Relaxed surfaces of K2SnMgO4 (I-4)

Miller indices refer to the conventional cell with roughly a = 5.8 Å, c = 8.2 Å. A slab's termination, or an adsorbate's site, needn't be the most stable one. Unless it was free, the lattice is the bulk crystal's, which may come from another functional.

A (100) slab (6 K, 3 Mg, 12 O and 3 Sn atoms), relaxed in RPBE with the first 10 atoms held:
24
Lattice="5.9273 0 0 0 8.4999 0 0 0 24.4012" pbc="T T F"
O 5.103 3.165 10.694
O 3.788 7.415 10.744
O 1.507 1.085 11.376
Sn 2.964 0 12.201
Mg 0 2.125 12.201
K 2.964 4.25 12.201
K 0 6.375 12.201
O 4.421 1.085 13.025
O 0.825 3.165 13.707
O 2.139 7.415 13.658
K 3.065 3.201 7.229
O 0.538 2.826 7.797
O 4.363 5.219 8.372
Sn 5.891 4.147 9.141
K 5.896 0.559 9.294
Mg 3.106 6.113 9.5
O 1.349 5.433 9.855
O 4.579 5.433 14.546
Mg 2.821 6.113 14.902
K 0.032 0.559 15.108
Sn 0.036 4.147 15.26
O 1.565 5.219 16.029
O 5.39 2.826 16.604
K 2.862 3.201 17.173

A (100) slab with H added as an adsorbate (1 H, 6 K, 3 Mg, 12 O and 3 Sn atoms, net moment 0.3 μB), relaxed in RPBE with the first 15 atoms held:
25
Lattice="5.9273 0 0 0 8.4999 0 0 0 24.4012" pbc="T T F"
K 3.065 3.201 5.979
O 0.538 2.826 6.547
O 4.363 5.219 7.122
Sn 5.891 4.147 7.891
K 5.896 0.559 8.044
Mg 3.106 6.113 8.25
O 1.349 5.433 8.605
O 5.103 3.165 9.444
O 3.788 7.415 9.494
O 1.507 1.085 10.126
Sn 2.964 0 10.951
Mg 0 2.125 10.951
K 2.964 4.25 10.951
K 0 6.375 10.951
O 4.421 1.085 11.775
O 0.683 3.56 12.213
O 2.124 7.328 12.369
O 4.699 5.777 13.488
Mg 2.833 6.131 13.708
H 4.401 2.241 13.859
K 5.868 8.398 13.852
Sn 0.042 4.264 13.954
O 4.812 2.544 14.703
O 1.629 5.167 14.879
K 2.972 3.548 16.36

A (100) slab with H added as an adsorbate (1 H, 6 K, 3 Mg, 12 O and 3 Sn atoms, net moment 1 μB), relaxed in RPBE with the first 15 atoms held:
25
Lattice="5.9273 0 0 0 8.4999 0 0 0 24.4012" pbc="T T F"
K 3.065 3.201 5.979
O 0.538 2.826 6.547
O 4.363 5.219 7.122
Sn 5.891 4.147 7.891
K 5.896 0.559 8.044
Mg 3.106 6.113 8.25
O 1.349 5.433 8.605
O 5.103 3.165 9.444
O 3.788 7.415 9.494
O 1.507 1.085 10.126
Sn 2.964 0 10.951
Mg 0 2.125 10.951
K 2.964 4.25 10.951
K 0 6.375 10.951
O 4.421 1.085 11.775
O 0.623 3.533 12.24
O 2.292 7.134 12.259
K 5.585 0.529 14.14
Sn 0.267 4.234 14.087
Mg 2.632 6.68 14.097
O 2.05 4.971 14.708
O 3.163 8.151 15.266
O 5.717 2.798 15.351
K 3.017 2.702 15.79
H 3.205 7.861 16.19

A (100) slab with H added as an adsorbate (1 H, 6 K, 3 Mg, 12 O and 3 Sn atoms, net moment 0.3 μB), relaxed in RPBE with the first 15 atoms held:
25
Lattice="5.9273 0 0 0 8.4999 0 0 0 24.4012" pbc="T T F"
K 3.065 3.201 5.979
O 0.538 2.826 6.547
O 4.363 5.219 7.122
Sn 5.891 4.147 7.891
K 5.896 0.559 8.044
Mg 3.106 6.113 8.25
O 1.349 5.433 8.605
O 5.103 3.165 9.444
O 3.788 7.415 9.494
O 1.507 1.085 10.126
Sn 2.964 0 10.951
Mg 0 2.125 10.951
K 2.964 4.25 10.951
K 0 6.375 10.951
O 4.421 1.085 11.775
O 0.747 3.407 12.395
O 2.169 7.424 12.451
O 3.944 4.803 13.391
Mg 2.484 5.992 13.722
K 2.828 2.195 13.895
Sn 5.744 4.145 14.044
K 5.732 8.23 14.061
O 0.845 5.769 14.688
O 5.425 2.221 15.154
H 5.46 2.449 16.103

A (100) slab (6 K, 3 Mg, 12 O and 3 Sn atoms), relaxed in RPBE with the first 15 atoms held:
24
Lattice="5.9273 0 0 0 8.4999 0 0 0 24.4012" pbc="T T F"
K 3.065 3.201 5.979
O 0.538 2.826 6.547
O 4.363 5.219 7.122
Sn 5.891 4.147 7.891
K 5.896 0.559 8.044
Mg 3.106 6.113 8.25
O 1.349 5.433 8.605
O 5.103 3.165 9.444
O 3.788 7.415 9.494
O 1.507 1.085 10.126
Sn 2.964 0 10.951
Mg 0 2.125 10.951
K 2.964 4.25 10.951
K 0 6.375 10.951
O 4.421 1.085 11.775
O 0.737 3.454 12.275
O 2.136 7.341 12.372
O 4.634 5.585 13.474
Mg 2.813 6.105 13.681
K 5.82 0.375 13.89
Sn 0.053 4.181 13.999
O 1.61 5.163 14.826
O 5.426 2.746 15.236
K 2.918 3.159 15.899
